Crystal record: SrCa3Rh4Sn4 (I4mm)

SrCa3Rh4Sn4 was built from SrRhSn (P4/nmm; itself a constructed crystal) by replacing 75% of the Sr by Ca in an ordered pattern.

Method
r2SCAN: meta-GGA DFT (our DFT code), gave the structure
HSE06: hybrid DFT (our DFT code), relaxed for itself
PBEsol: plane-wave DFT (our DFT code), relaxed for itself

Computing times, on virtual CPUs of a shared Intel Xeon server
Method | k-points | One run
r2SCAN (our DFT code) | 5×5×5 | 5 min on 1 CPU
PBEsol (our DFT code) | 5×5×5 | 2.2 min on 1 CPU
MS0 (VASP) | 5×5×5 | not given
r2SCAN+D3(BJ)-ATM (our DFT code) | 5×5×5 | 2.6 min on 1 CPU
HSE06 (our DFT code) | 5×5×5 | 3.1 min on 8 CPUs
HISS (our DFT code) | 5×5×5 | 3.4 min on 8 CPUs
PBEsol+DMFT (w2dynamics) | 6×6×6 | not given
One run is the wall time to compute the 12-atom cell from scratch, at fixed geometry with those k-points, plus any analysis of its bands, orbitals and charges, which differs between methods. DMFT's k-points and times are for primitive cells, which can have fewer atoms, and one run covers its bands and all the iterations of its loop.

HSE06 tends to make a metal's bands too wide and its moments too large, so a GGA is often nearer to measurement. The density of states is a broadened average over interpolated bands, and can be 20% or more from the value at the Fermi level itself.

Structure
The crystal is tetragonal (I4mm). Its primitive cell in POSCAR format:
SrCa3Rh4Sn4
1.0
6.3213 0 0
0 0 6.3213
3.1606 -7.1793 -3.1606
Ca Sr Rh Sn
3 1 4 4
Direct
0.4013 0.0987 0.6975
0.5976 0.4024 0.3047
0.0976 0.9024 0.3047
0.9141 0.5859 0.6718
0.9963 0.999 0.0027
0.501 0.5037 0.0027
0.501 0.999 0.0027
0.9963 0.5037 0.0027
0.6426 0.8574 0.2149
0.1508 0.3492 0.1985
0.3508 0.6492 0.7985
0.8508 0.1492 0.7985

Properties
Property | r2SCAN | HSE06 | PBEsol
Formation energy (eV/atom) | −0.715 | −0.767 | −0.672
Volume per atom (Å³) | 23.91 | 23.86 | 23.22
Bulk modulus (GPa) | n/a | n/a | 60
Density of states within 0.4 eV of E_F (states/eV per atom) | 0.64 | 0.48 | 0.65
Shear modulus (GPa) | n/a | n/a | 30
Debye temperature from elasticity (K) | n/a | n/a | 250

It has no band gap in r2SCAN. It has none in HSE06 or HISS either. Dynamical mean-field theory (PBEsol+DMFT in w2dynamics; U = 4.5 eV and J = 0.67 eV on Rh d) describes the paramagnet at 600 K. Such results depend on U and J. The paramagnet is a Fermi liquid. It has a mass enhancement of 1.1 and no large unscreened d moment.

Stability
At 0 K, r2SCAN finds no imaginary vibration at the zone centre, though the machine-learned potential SevenNet-l3i5 finds almost no stiffness against one strain. Its r2SCAN energy of mixing from SrRhSn and CaRhSn in the P4/nmm structure is +5 meV/atom.